Relaxed structures from a DFT study of C at the coincidence interface of Al(111) with Al2-terminated α-Al2O3(0001)

They can include metastable forms and reference structures, such as a clean host or a free molecule. Learned potentials proposed many of the starting structures, and made any amorphous part.

A periodic cell (256 Al atoms), relaxed in r2SCAN:
256
Lattice="15.9786 0 0 0 15.9786 0 0 0 15.9786" pbc="T T T"
Al -0.001 0 0
Al 3.994 0 0
Al 7.989 0 0
Al 11.983 0 0
Al 1.997 1.997 0
Al 5.991 1.997 0
Al 9.986 1.997 0
Al 13.981 1.997 0
Al -0.001 3.995 0
Al 3.994 3.995 0
Al 7.989 3.995 0
Al 11.983 3.995 0
Al 1.997 5.992 0
Al 5.991 5.992 0
Al 9.986 5.992 0
Al 13.981 5.992 0
Al -0.001 7.989 0
Al 3.994 7.989 0
Al 7.989 7.989 0
Al 11.983 7.989 0
Al 1.997 9.987 0
Al 5.992 9.987 0
Al 9.986 9.987 0
Al 13.981 9.987 0
Al -0.001 11.984 0
Al 3.994 11.984 0
Al 7.989 11.984 0
Al 11.983 11.984 0
Al 1.997 13.981 0
Al 5.992 13.981 0
Al 9.986 13.981 0
Al 13.981 13.981 0
Al 1.997 0 1.997
Al 5.991 0 1.998
Al 9.986 0 1.998
Al 13.981 0 1.998
Al -0.001 1.997 1.997
Al 3.994 1.997 1.998
Al 7.989 1.997 1.998
Al 11.983 1.997 1.998
Al 1.997 3.995 1.997
Al 5.991 3.995 1.997
Al 9.986 3.995 1.997
Al 13.981 3.995 1.997
Al -0.001 5.992 1.997
Al 3.994 5.992 1.997
Al 7.989 5.992 1.997
Al 11.983 5.992 1.997
Al 1.997 7.989 1.998
Al 5.992 7.989 1.998
Al 9.986 7.989 1.997
Al 13.981 7.989 1.997
Al -0.001 9.987 1.998
Al 3.994 9.987 1.998
Al 7.989 9.987 1.998
Al 11.983 9.987 1.998
Al 1.997 11.984 1.998
Al 5.992 11.984 1.998
Al 9.986 11.984 1.998
Al 13.981 11.984 1.998
Al -0.001 13.981 1.997
Al 3.994 13.981 1.998
Al 7.989 13.981 1.998
Al 11.983 13.981 1.998
Al -0.001 0 3.995
Al 3.994 0 3.995
Al 7.989 0 3.995
Al 11.983 0 3.995
Al 1.997 1.997 3.995
Al 5.991 1.997 3.995
Al 9.986 1.997 3.995
Al 13.981 1.997 3.995
Al -0.001 3.995 3.995
Al 3.994 3.995 3.995
Al 7.989 3.995 3.995
Al 11.983 3.995 3.995
Al 1.997 5.992 3.995
Al 5.992 5.992 3.995
Al 9.986 5.992 3.995
Al 13.981 5.992 3.995
Al -0.001 7.989 3.995
Al 3.994 7.989 3.995
Al 7.989 7.989 3.995
Al 11.983 7.989 3.995
Al 1.997 9.986 3.995
Al 5.992 9.987 3.995
Al 9.986 9.987 3.995
Al 13.981 9.987 3.995
Al -0.001 11.984 3.995
Al 3.994 11.984 3.995
Al 7.989 11.984 3.995
Al 11.983 11.984 3.995
Al 1.997 13.981 3.995
Al 5.992 13.981 3.995
Al 9.986 13.981 3.995
Al 13.981 13.981 3.995
Al 1.997 0 5.992
Al 5.991 0 5.992
Al 9.986 0 5.992
Al 13.981 0 5.992
Al -0.001 1.997 5.992
Al 3.994 1.997 5.992
Al 7.989 1.997 5.992
Al 11.983 1.997 5.992
Al 1.997 3.995 5.992
Al 5.991 3.995 5.992
Al 9.986 3.995 5.992
Al 13.981 3.995 5.992
Al -0.001 5.992 5.992
Al 3.994 5.992 5.992
Al 7.989 5.992 5.992
Al 11.983 5.992 5.992
Al 1.997 7.989 5.992
Al 5.991 7.989 5.992
Al 9.986 7.989 5.992
Al 13.981 7.989 5.992
Al -0.001 9.986 5.992
Al 3.994 9.987 5.992
Al 7.989 9.986 5.992
Al 11.983 9.987 5.992
Al 1.997 11.984 5.992
Al 5.992 11.984 5.992
Al 9.986 11.984 5.992
Al 13.981 11.984 5.992
Al -0.001 13.981 5.992
Al 3.994 13.981 5.992
Al 7.989 13.981 5.992
Al 11.983 13.981 5.992
Al -0.001 0 7.99
Al 3.994 0 7.989
Al 7.989 0 7.99
Al 11.983 0 7.989
Al 1.997 1.997 7.99
Al 5.991 1.997 7.99
Al 9.986 1.997 7.99
Al 13.981 1.997 7.99
Al -0.001 3.995 7.989
Al 3.994 3.995 7.99
Al 7.989 3.995 7.99
Al 11.983 3.995 7.99
Al 1.997 5.992 7.989
Al 5.991 5.992 7.99
Al 9.986 5.992 7.99
Al 13.981 5.992 7.989
Al -0.001 7.989 7.989
Al 3.994 7.989 7.989
Al 7.989 7.989 7.99
Al 11.983 7.989 7.99
Al 1.997 9.987 7.989
Al 5.992 9.986 7.989
Al 9.986 9.987 7.99
Al 13.981 9.987 7.99
Al -0.001 11.984 7.989
Al 3.994 11.984 7.989
Al 7.989 11.984 7.989
Al 11.983 11.984 7.989
Al 1.997 13.981 7.989
Al 5.991 13.981 7.989
Al 9.986 13.981 7.99
Al 13.981 13.981 7.989
Al 1.997 0 9.987
Al 5.991 0 9.987
Al 9.986 0 9.987
Al 13.981 0 9.987
Al -0.001 1.997 9.987
Al 3.994 1.997 9.987
Al 7.989 1.997 9.987
Al 11.983 1.997 9.987
Al 1.997 3.995 9.987
Al 5.991 3.995 9.987
Al 9.986 3.995 9.987
Al 13.981 3.995 9.987
Al -0.001 5.992 9.987
Al 3.994 5.992 9.987
Al 7.989 5.992 9.987
Al 11.983 5.992 9.987
Al 1.997 7.989 9.987
Al 5.991 7.989 9.987
Al 9.986 7.989 9.987
Al 13.981 7.989 9.987
Al -0.001 9.987 9.987
Al 3.994 9.987 9.987
Al 7.989 9.987 9.987
Al 11.983 9.987 9.987
Al 1.997 11.984 9.987
Al 5.991 11.984 9.987
Al 9.986 11.984 9.987
Al 13.981 11.984 9.987
Al -0.001 13.981 9.987
Al 3.994 13.981 9.987
Al 7.989 13.981 9.987
Al 11.983 13.981 9.987
Al -0.001 0 11.984
Al 3.994 0 11.984
Al 7.989 0 11.984
Al 11.983 0 11.984
Al 1.997 1.997 11.984
Al 5.991 1.997 11.984
Al 9.986 1.997 11.984
Al 13.981 1.997 11.984
Al -0.001 3.995 11.984
Al 3.994 3.995 11.984
Al 7.989 3.995 11.984
Al 11.983 3.995 11.984
Al 1.997 5.992 11.984
Al 5.991 5.992 11.984
Al 9.986 5.992 11.984
Al 13.981 5.992 11.984
Al -0.001 7.989 11.984
Al 3.994 7.989 11.984
Al 7.989 7.989 11.984
Al 11.983 7.989 11.984
Al 1.997 9.987 11.984
Al 5.991 9.987 11.984
Al 9.986 9.987 11.984
Al 13.981 9.987 11.984
Al -0.001 11.984 11.984
Al 3.994 11.984 11.984
Al 7.989 11.984 11.984
Al 11.983 11.984 11.984
Al 1.997 13.981 11.984
Al 5.991 13.981 11.984
Al 9.986 13.981 11.984
Al 13.981 13.981 11.984
Al 1.997 0 13.982
Al 5.991 0 13.982
Al 9.986 0 13.982
Al 13.981 0 13.982
Al -0.001 1.997 13.981
Al 3.994 1.997 13.981
Al 7.989 1.997 13.982
Al 11.983 1.997 13.981
Al 1.997 3.995 13.981
Al 5.991 3.995 13.981
Al 9.986 3.995 13.982
Al 13.981 3.995 13.981
Al -0.001 5.992 13.981
Al 3.994 5.992 13.981
Al 7.989 5.992 13.981
Al 11.983 5.992 13.981
Al 1.997 7.989 13.981
Al 5.992 7.989 13.982
Al 9.986 7.989 13.981
Al 13.981 7.989 13.981
Al -0.001 9.987 13.981
Al 3.994 9.987 13.982
Al 7.989 9.987 13.981
Al 11.983 9.987 13.981
Al 1.997 11.984 13.982
Al 5.992 11.984 13.982
Al 9.986 11.984 13.981
Al 13.981 11.984 13.982
Al -0.001 13.981 13.982
Al 3.994 13.981 13.982
Al 7.989 13.981 13.982
Al 11.983 13.981 13.982

A periodic cell (256 Al and 1 C atoms), relaxed in r2SCAN:
257
Lattice="15.9786 0 0 0 15.9786 0 0 0 15.9786" pbc="T T T"
Al 7.992 0.003 0.004
Al 11.98 0.003 0.004
Al 9.986 2 0.004
Al 7.991 3.995 -0.001
Al 11.981 3.995 -0.001
Al 5.999 5.995 0.004
Al 9.986 5.99 0.003
Al 13.973 5.995 0.004
Al 7.99 7.991 0
Al 11.981 7.991 -0.001
Al 1.996 9.984 0.005
Al 5.993 9.987 0
Al 9.986 9.982 0.003
Al 13.979 9.987 0
Al 3.995 11.979 0
Al 7.993 11.979 0.002
Al 11.979 11.979 0.002
Al 15.976 11.979 0
Al 6.001 13.973 0.002
Al 9.986 13.986 0
Al 13.971 13.973 0.002
Al 9.986 0.003 2.001
C 1.996 1.997 1.998
Al 4.053 1.997 1.998
Al 7.979 1.997 1.998
Al 11.992 1.997 1.998
Al 15.918 1.997 1.998
Al 5.997 4.003 1.999
Al 9.986 3.99 1.995
Al 13.975 4.003 1.999
Al 1.996 4.057 1.996
Al 4.005 5.994 1.997
Al 7.995 5.992 1.998
Al 11.976 5.992 1.998
Al 15.967 5.994 1.997
Al 1.996 7.984 1.998
Al 5.996 7.995 1.999
Al 9.986 7.99 2.002
Al 13.975 7.995 1.999
Al 0.001 9.986 1.998
Al 3.992 9.986 1.998
Al 7.994 9.986 1.998
Al 11.978 9.986 1.998
Al 1.996 11.989 1.998
Al 5.996 11.978 1.997
Al 9.986 11.982 1.994
Al 13.975 11.978 1.997
Al 4.005 13.979 1.999
Al 7.996 13.981 1.998
Al 11.976 13.981 1.998
Al 15.967 13.979 1.999
Al 1.996 15.915 2
Al 5.997 15.97 1.997
Al 13.975 15.97 1.997
Al 7.991 -0.001 3.996
Al 11.981 -0.001 3.996
Al 5.997 1.998 4.004
Al 9.986 1.994 3.991
Al 13.975 1.998 4.004
Al 4.026 4.023 4.023
Al 7.992 3.99 3.991
Al 11.98 3.99 3.991
Al 15.946 4.023 4.024
Al 1.996 5.998 4.005
Al 6.001 6 3.994
Al 9.986 5.987 3.995
Al 13.971 6 3.994
Al 3.995 7.994 3.996
Al 7.993 7.993 3.994
Al 11.979 7.993 3.994
Al 15.977 7.994 3.996
Al 1.996 9.989 3.991
Al 5.993 9.986 3.996
Al 9.986 9.99 3.993
Al 13.979 9.986 3.996
Al 3.996 11.985 3.998
Al 7.99 11.982 3.996
Al 11.981 11.982 3.996
Al 15.976 11.985 3.998
Al 1.996 13.981 4.007
Al 5.999 13.978 3.992
Al 9.986 13.982 3.993
Al 13.972 13.978 3.992
Al 4.027 15.956 4.018
Al 15.944 15.956 4.018
Al 1.996 1.995 4.058
Al 5.999 0.003 5.996
Al 9.986 0.002 5.991
Al 13.972 0.003 5.996
Al 4.005 1.996 5.994
Al 7.996 1.997 5.993
Al 11.976 1.997 5.993
Al 15.967 1.996 5.994
Al 1.996 4.004 5.999
Al 6.001 3.993 6.001
Al 9.986 3.995 5.988
Al 13.971 3.993 6.001
Al 0.001 5.999 6
Al 3.992 5.999 6
Al 7.989 5.991 5.992
Al 11.982 5.991 5.992
Al 1.996 8 6
Al 5.989 7.992 5.992
Al 9.986 7.989 5.991
Al 13.982 7.992 5.992
Al 3.996 9.988 5.993
Al 7.987 9.991 5.992
Al 11.984 9.991 5.993
Al 15.975 9.988 5.993
Al 1.996 11.978 5.997
Al 5.992 11.985 5.995
Al 9.986 11.985 5.994
Al 13.979 11.985 5.995
Al -0.001 13.976 5.998
Al 3.994 13.976 5.998
Al 7.983 13.982 5.991
Al 11.989 13.982 5.991
Al 1.996 15.966 5.993
Al 7.99 -0.001 7.992
Al 11.981 -0.001 7.992
Al 1.996 1.997 7.985
Al 5.996 1.998 7.996
Al 9.986 2.001 7.991
Al 13.975 1.998 7.996
Al 3.995 3.995 7.994
Al 7.993 3.993 7.994
Al 11.979 3.993 7.994
Al 15.977 3.995 7.995
Al 1.996 5.999 8.001
Al 5.989 5.991 7.993
Al 9.986 5.99 7.99
Al 13.982 5.991 7.993
Al -0.001 7.995 7.996
Al 3.994 7.995 7.996
Al 7.987 7.992 7.993
Al 11.984 7.992 7.993
Al 1.996 9.989 7.993
Al 5.992 9.991 7.99
Al 9.986 9.992 7.991
Al 13.979 9.991 7.99
Al 3.998 11.981 7.993
Al 7.985 11.985 7.989
Al 11.986 11.985 7.989
Al 15.973 11.981 7.993
Al 1.996 13.976 7.996
Al 5.992 13.979 7.988
Al 9.986 13.98 7.989
Al 13.979 13.979 7.988
Al 3.996 15.975 7.989
Al 15.976 15.975 7.989
Al 1.996 0.003 9.985
Al 5.993 -0.001 9.988
Al 9.986 0.002 9.983
Al 13.979 -0.001 9.988
Al 0.001 1.997 9.987
Al 3.992 1.997 9.987
Al 7.994 1.997 9.987
Al 11.978 1.997 9.987
Al 1.996 3.99 9.99
Al 5.993 3.995 9.987
Al 9.986 3.992 9.991
Al 13.979 3.995 9.987
Al 3.996 5.992 9.989
Al 7.987 5.992 9.992
Al 11.984 5.992 9.992
Al 15.975 5.992 9.989
Al 1.996 7.992 9.99
Al 5.992 7.989 9.992
Al 9.986 7.99 9.993
Al 13.979 7.989 9.992
Al 3.995 9.986 9.987
Al 7.988 9.986 9.987
Al 11.983 9.986 9.987
Al 15.976 9.986 9.987
Al 1.996 11.98 9.985
Al 5.992 11.984 9.983
Al 9.986 11.982 9.982
Al 13.979 11.983 9.983
Al 3.996 13.98 9.986
Al 7.988 13.981 9.983
Al 11.984 13.981 9.983
Al 15.975 13.98 9.986
Al 3.995 -0.001 11.98
Al 7.993 0.001 11.98
Al 11.979 0.001 11.98
Al 15.976 -0.001 11.98
Al 1.996 1.997 11.989
Al 5.996 1.996 11.979
Al 9.986 1.993 11.983
Al 13.975 1.996 11.979
Al 3.996 3.998 11.986
Al 7.99 3.995 11.983
Al 11.981 3.995 11.983
Al 15.976 3.998 11.986
Al 1.996 5.996 11.979
Al 5.992 5.994 11.986
Al 9.986 5.993 11.986
Al 13.979 5.994 11.986
Al 3.998 7.992 11.982
Al 7.985 7.988 11.986
Al 11.986 7.988 11.986
Al 15.973 7.992 11.982
Al 1.996 9.984 11.981
Al 5.992 9.982 11.985
Al 9.986 9.981 11.983
Al 13.979 9.982 11.985
Al -0.001 11.978 11.979
Al 3.994 11.978 11.979
Al 7.987 11.981 11.982
Al 11.984 11.981 11.982
Al 1.996 13.974 11.973
Al 5.99 13.982 11.982
Al 9.986 13.983 11.985
Al 13.982 13.982 11.982
Al 6.001 0.001 13.974
Al 9.986 -0.001 13.987
Al 13.971 0.001 13.973
Al 4.005 1.998 13.98
Al 7.995 1.997 13.982
Al 11.976 1.997 13.982
Al 15.967 1.998 13.98
Al 1.996 4.006 13.982
Al 5.999 3.991 13.979
Al 9.986 3.992 13.983
Al 13.973 3.991 13.979
Al -0.001 5.997 13.977
Al 3.994 5.997 13.977
Al 7.983 5.99 13.983
Al 11.989 5.99 13.983
Al 1.996 7.995 13.977
Al 5.992 7.987 13.98
Al 9.986 7.988 13.981
Al 13.979 7.987 13.98
Al 3.996 9.985 13.981
Al 7.987 9.982 13.982
Al 11.984 9.982 13.982
Al 15.975 9.985 13.981
Al 1.996 11.972 13.975
Al 5.99 11.981 13.983
Al 9.986 11.984 13.984
Al 13.982 11.981 13.983
Al 0.001 13.973 13.974
Al 3.992 13.973 13.974
Al 7.989 13.982 13.983
Al 11.982 13.982 13.983
Al 1.996 15.969 13.975
Al 1.996 1.999 15.916
Al 5.997 1.996 15.971
Al 13.975 1.996 15.971
Al 4.027 4.017 15.957
Al 15.945 4.017 15.957
Al 1.996 5.992 15.967
Al 3.996 7.988 15.976
Al 15.976 7.988 15.976
Al 1.996 13.974 15.97
Al 4.026 15.95 15.951
Al 15.946 15.95 15.951

A periodic cell (255 Al and 1 C atoms), relaxed in r2SCAN:
256
Lattice="15.9786 0 0 0 15.9786 0 0 0 15.9786" pbc="T T T"
Al 0.003 0.002 0.004
Al 4.003 0.002 0.004
Al 7.823 0.002 0.004
C 9.819 0.002 0.004
Al 2.006 1.995 0.004
Al 5.983 2.02 0.003
Al 10.057 2.004 0.002
Al 13.953 1.966 0.006
Al 0 3.984 0.006
Al 3.988 4.004 0.003
Al 8.008 3.97 0.005
Al 12.005 3.988 0.006
Al 2 5.992 0.007
Al 5.999 5.997 0.003
Al 9.996 5.985 0.005
Al 13.993 6 0.005
Al 0.011 7.991 0.004
Al 3.999 7.991 0.004
Al 8.001 7.991 0.004
Al 11.991 7.991 0.004
Al 2 9.99 0
Al 5.999 9.986 0.005
Al 9.996 9.997 0.002
Al 13.993 9.982 0.003
Al 0 11.999 0.001
Al 3.988 11.979 0.004
Al 8.008 12.012 0.003
Al 12.005 11.994 0.001
Al 2.006 13.988 0.003
Al 5.983 13.963 0.005
Al 10.057 13.979 0.006
Al 13.953 14.017 0.001
Al 2.006 0.002 1.997
Al 5.983 0.001 2.021
Al 10.057 0 2.006
Al 13.953 0.004 1.968
Al 0.008 1.994 1.996
Al 3.997 1.999 2.001
Al 7.956 2.038 2.04
Al 12.035 2.024 2.025
Al 1.999 3.993 2.001
Al 5.989 4.008 2.001
Al 9.995 3.994 2.006
Al 14.001 4.008 2.001
Al 0.01 5.996 1.997
Al 3.998 6 2
Al 7.999 5.995 1.999
Al 11.992 5.998 2.001
Al 2.004 7.993 1.998
Al 6 7.99 2.002
Al 9.994 7.991 1.998
Al 13.989 7.99 2.004
Al 0.01 9.988 2.003
Al 3.998 9.984 2.003
Al 7.999 9.996 2.001
Al 11.995 9.991 2.001
Al 1.998 11.988 1.999
Al 5.991 11.979 1.997
Al 9.998 11.996 2.006
Al 14 11.979 1.998
Al 7.953 13.946 2.038
Al 0.003 13.987 1.998
Al 4.001 13.982 2.002
Al 12.037 13.965 2.019
Al 0 0.004 3.985
Al 3.988 0.001 4.005
Al 8.008 0.003 3.972
Al 12.005 0.005 3.99
Al 1.999 1.999 3.995
Al 5.989 2 4.01
Al 9.995 2.005 3.995
Al 14.001 2 4.01
Al 0.008 3.999 4.001
Al 4.002 3.996 3.997
Al 7.999 4.008 4.009
Al 11.991 3.998 3.999
Al 2.003 5.995 3.997
Al 6.002 5.997 3.999
Al 9.996 6.002 4.004
Al 13.987 5.994 3.998
Al 0.005 7.995 3.998
Al 4.003 7.993 4
Al 7.998 7.992 3.998
Al 11.993 7.993 3.999
Al 2.003 9.988 4
Al 6 9.989 4
Al 9.997 9.985 4.002
Al 13.985 9.991 4
Al 0.002 11.985 3.999
Al 4.006 11.989 3.996
Al 7.998 11.977 4.008
Al 11.99 11.987 3.997
Al 1.998 13.986 3.996
Al 5.991 13.988 4.006
Al 9.998 13.979 3.989
Al 13.999 13.986 4.005
Al 2 0.006 5.994
Al 5.999 0.001 5.999
Al 9.996 0.004 5.987
Al 13.993 0.003 6.002
Al 0.01 1.996 5.998
Al 3.998 1.998 6.002
Al 7.999 1.997 5.997
Al 11.992 2 5.999
Al 2.003 3.995 5.996
Al 6.002 3.998 5.998
Al 9.996 4.002 6.004
Al 13.987 3.996 5.996
Al 0.002 5.996 5.998
Al 4.005 5.995 5.996
Al 8 6 6.002
Al 11.989 5.999 6.001
Al 2.002 7.996 5.997
Al 5.999 7.993 5.996
Al 9.995 7.994 5.997
Al 13.989 7.995 5.995
Al 0.003 9.989 5.995
Al 4.005 9.99 5.995
Al 7.995 9.985 6
Al 11.997 9.986 5.999
Al 2.003 11.984 5.996
Al 6 11.985 5.996
Al 9.997 11.983 5.999
Al 13.985 11.984 5.993
Al 0.01 13.982 5.996
Al 3.998 13.981 6.001
Al 7.999 13.984 5.988
Al 11.995 13.983 5.993
Al 0.011 0.002 7.993
Al 3.999 0.002 7.993
Al 8 0.002 7.993
Al 11.991 0.002 7.993
Al 2.004 1.996 7.995
Al 6 2.001 7.992
Al 9.994 1.996 7.993
Al 13.989 2.002 7.992
Al 0.005 3.996 7.996
Al 4.003 3.998 7.995
Al 7.998 3.997 7.994
Al 11.993 3.997 7.995
Al 2.002 5.996 7.997
Al 5.999 5.994 7.995
Al 9.995 5.996 7.995
Al 13.989 5.994 7.997
Al 0.005 7.991 7.993
Al 4.003 7.991 7.993
Al 7.998 7.991 7.993
Al 11.992 7.991 7.993
Al 2.002 9.987 7.989
Al 5.999 9.989 7.991
Al 9.995 9.987 7.991
Al 13.989 9.989 7.989
Al 0.005 11.987 7.99
Al 4.003 11.985 7.992
Al 7.998 11.986 7.992
Al 11.993 11.985 7.991
Al 2.004 13.986 7.991
Al 6 13.982 7.994
Al 9.994 13.986 7.993
Al 13.989 13.981 7.994
Al 5.999 0.003 9.987
Al 9.996 0 9.999
Al 13.993 0.001 9.984
Al 0.01 2.001 9.99
Al 3.998 2.002 9.985
Al 7.999 1.999 9.998
Al 11.995 2 9.993
Al 2.003 3.998 9.99
Al 6 3.998 9.99
Al 9.997 4 9.987
Al 13.985 3.999 9.993
Al 0.003 5.994 9.991
Al 4.005 5.993 9.991
Al 7.995 5.998 9.986
Al 11.997 5.997 9.987
Al 2.002 7.987 9.989
Al 5.999 7.989 9.99
Al 9.995 7.989 9.989
Al 13.989 7.987 9.991
Al 0.002 9.987 9.988
Al 4.005 9.988 9.99
Al 8 9.983 9.984
Al 11.989 9.984 9.985
Al 2.003 11.988 9.99
Al 6.002 11.985 9.988
Al 9.996 11.981 9.982
Al 13.987 11.986 9.99
Al 0.01 13.987 9.989
Al 3.998 13.984 9.984
Al 7.999 13.985 9.989
Al 11.992 13.983 9.987
Al 2 15.977 9.992
Al 0 0 12.001
Al 3.988 0.003 11.981
Al 8.008 0.001 12.014
Al 12.005 -0.001 11.996
Al 1.998 1.997 11.99
Al 5.991 1.995 11.98
Al 9.998 2.004 11.997
Al 13.999 1.996 11.981
Al 0.002 3.997 11.987
Al 4.006 3.994 11.991
Al 7.998 4.006 11.979
Al 11.99 3.996 11.989
Al 2.003 5.995 11.986
Al 6 5.994 11.986
Al 9.997 5.997 11.984
Al 13.985 5.991 11.986
Al 0.005 7.988 11.988
Al 4.003 7.99 11.986
Al 7.998 7.991 11.988
Al 11.993 7.99 11.987
Al 2.003 9.988 11.989
Al 6.002 9.986 11.987
Al 9.996 9.981 11.982
Al 13.987 9.989 11.988
Al 0.008 11.984 11.985
Al 4.002 11.987 11.989
Al 7.999 11.975 11.977
Al 11.991 11.985 11.987
Al 1.999 13.984 11.991
Al 5.989 13.983 11.976
Al 9.995 13.978 11.991
Al 14.001 13.983 11.976
Al 7.953 2.036 13.948
Al 7.956 13.944 13.946
Al 2.006 0.002 13.989
Al 5.983 0.003 13.965
Al 10.057 0.004 13.981
Al 13.953 0 14.018
Al 0.003 1.996 13.988
Al 4.001 2.001 13.984
Al 12.037 2.018 13.967
Al 1.998 3.994 13.987
Al 5.991 4.004 13.989
Al 9.998 3.987 13.98
Al 13.999 4.004 13.988
Al 0.01 5.995 13.983
Al 3.998 5.999 13.983
Al 7.999 5.987 13.985
Al 11.995 5.992 13.985
Al 2.004 7.99 13.988
Al 6 7.993 13.984
Al 9.994 7.992 13.988
Al 13.989 7.992 13.982
Al 0.01 9.987 13.989
Al 3.998 9.983 13.986
Al 7.999 9.988 13.987
Al 11.992 9.985 13.985
Al 1.999 11.99 13.985
Al 5.989 11.975 13.985
Al 9.995 11.989 13.98
Al 14.001 11.975 13.985
Al 0.008 13.988 13.99
Al 3.997 13.983 13.985
Al 12.035 13.959 13.961
